Relaxed structures: I41/amd Sn(101) on P63/mmc Hf2S(10-10)

4 cells of Sn(101) on 2 of Hf2S(10-10), with [10-1] along [1-210]; the film is strained by +1.2% and +0.3% in the plane and −0.6% along its normal. The learned potential PET-MAD placed the film on the substrate, for up to three pairs of terminations. DFT then relaxed up to 6 Å on each side of the interface, with the rest of the substrate held and the rest of the film rigid, and the same atoms of each slab alone.

The interface (Hf32S16Sn40), relaxed in r2SCAN+rVV10:
88
Lattice="6.7315 0 0 0 11.71 0 0 0 38.4" pbc="T T F"
S 0.001 8.782 6.864
S 3.367 8.782 6.864
Hf 1.684 7.095 7.917
Hf 5.05 7.095 7.917
Hf 1.678 10.474 7.913
Hf 5.044 10.474 7.913
Hf 3.364 1.066 8.895
Hf 6.729 1.066 8.895
Hf 0.002 4.784 8.896
Hf 3.368 4.784 8.896
S 1.684 2.927 9.671
S 5.05 2.927 9.671
S 1.681 8.784 9.848
S 5.046 8.784 9.848
Hf 3.362 7.029 10.793
Hf 6.728 7.029 10.793
Hf 3.365 10.539 10.797
Hf 6.73 10.539 10.797
Hf 1.683 1.199 11.726
Hf 5.049 1.199 11.726
Hf 1.682 4.66 11.728
Hf 5.048 4.66 11.728
S 0 2.928 12.714
S 3.366 2.928 12.714
S 0 8.783 12.714
S 3.366 8.783 12.714
Hf 1.685 7.041 13.666
Hf 5.05 7.035 13.671
Hf 1.686 10.52 13.669
Hf 5.052 10.528 13.675
Hf 0.024 1.177 14.629
Hf 3.353 1.17 14.644
Hf 3.349 4.658 14.616
Hf 0.021 4.698 14.663
S 5.058 2.94 15.562
S 1.698 8.776 15.642
S 1.684 2.915 15.662
S 5.065 8.779 15.651
Hf 3.418 6.955 16.478
Hf 6.707 10.569 16.548
Hf 0.054 7.051 16.618
Hf 3.355 10.507 16.586
Hf 5.081 1.25 17.485
Hf 5.078 4.595 17.556
Hf 1.719 1.178 17.708
Hf 1.687 4.632 17.671
S 3.404 2.949 18.529
S 6.729 2.871 18.558
Sn 5.078 7.058 19.09
Sn 2.113 7.372 19.077
Sn 1.275 10.198 19.152
Sn 4.174 11.067 19.387
Sn 5.386 4.519 20.828
Sn 1.671 5.118 20.849
Sn 1.992 0.913 20.886
Sn 5.655 9.182 20.96
Sn 3.271 3.237 22.613
Sn 6.598 0.418 22.832
Sn 3.326 8.979 22.807
Sn 6.725 6.295 22.938
Sn 3.676 0.17 23.331
Sn 3.767 6.138 23.457
Sn 0.489 9.224 23.513
Sn 0.369 3.288 23.594
Sn 1.466 0.306 25.541
Sn 4.831 3.234 25.541
Sn 1.466 6.161 25.541
Sn 4.831 9.089 25.541
Sn 5.236 0.306 26.238
Sn 1.87 3.233 26.238
Sn 5.236 6.161 26.238
Sn 1.87 9.088 26.238
Sn 3.032 0.309 28.426
Sn 6.398 3.237 28.426
Sn 3.032 6.164 28.426
Sn 6.398 9.092 28.426
Sn 0.033 0.31 28.965
Sn 3.399 3.237 28.965
Sn 0.033 6.165 28.965
Sn 3.399 9.092 28.965
Sn 4.57 0.312 31.101
Sn 1.204 3.24 31.101
Sn 4.57 6.167 31.101
Sn 1.204 9.095 31.101
Sn 1.651 0.312 31.551
Sn 5.017 3.24 31.551
Sn 1.651 6.167 31.551
Sn 5.017 9.095 31.551

The strained slab of I41/amd Sn(101) alone (Sn40), relaxed in r2SCAN+rVV10:
40
Lattice="6.7315 0 0 0 11.71 0 0 0 25.6" pbc="T T F"
Sn 4.998 0.305 7.283
Sn 1.632 3.233 7.283
Sn 4.998 6.16 7.283
Sn 1.632 9.089 7.282
Sn 2.08 0.306 7.582
Sn 5.446 3.232 7.582
Sn 2.08 6.161 7.582
Sn 5.446 9.087 7.581
Sn 0.017 0.305 9.769
Sn 3.382 3.233 9.769
Sn 0.016 6.159 9.769
Sn 3.382 9.088 9.769
Sn 3.7 0.305 10.258
Sn 0.334 3.232 10.258
Sn 3.699 6.16 10.258
Sn 0.334 9.087 10.257
Sn 1.54 0.304 12.454
Sn 4.906 3.231 12.454
Sn 1.54 6.159 12.454
Sn 4.906 9.086 12.454
Sn 5.31 0.303 13.152
Sn 1.945 3.231 13.152
Sn 5.31 6.158 13.152
Sn 1.945 9.086 13.152
Sn 3.107 0.307 15.339
Sn 6.473 3.234 15.339
Sn 3.107 6.162 15.339
Sn 6.473 9.089 15.339
Sn 0.108 0.307 15.878
Sn 3.474 3.235 15.878
Sn 0.108 6.162 15.878
Sn 3.474 9.09 15.878
Sn 4.645 0.309 18.014
Sn 1.279 3.237 18.014
Sn 4.645 6.165 18.014
Sn 1.279 9.092 18.014
Sn 1.726 0.31 18.464
Sn 5.092 3.237 18.464
Sn 1.726 6.165 18.464
Sn 5.092 9.092 18.464
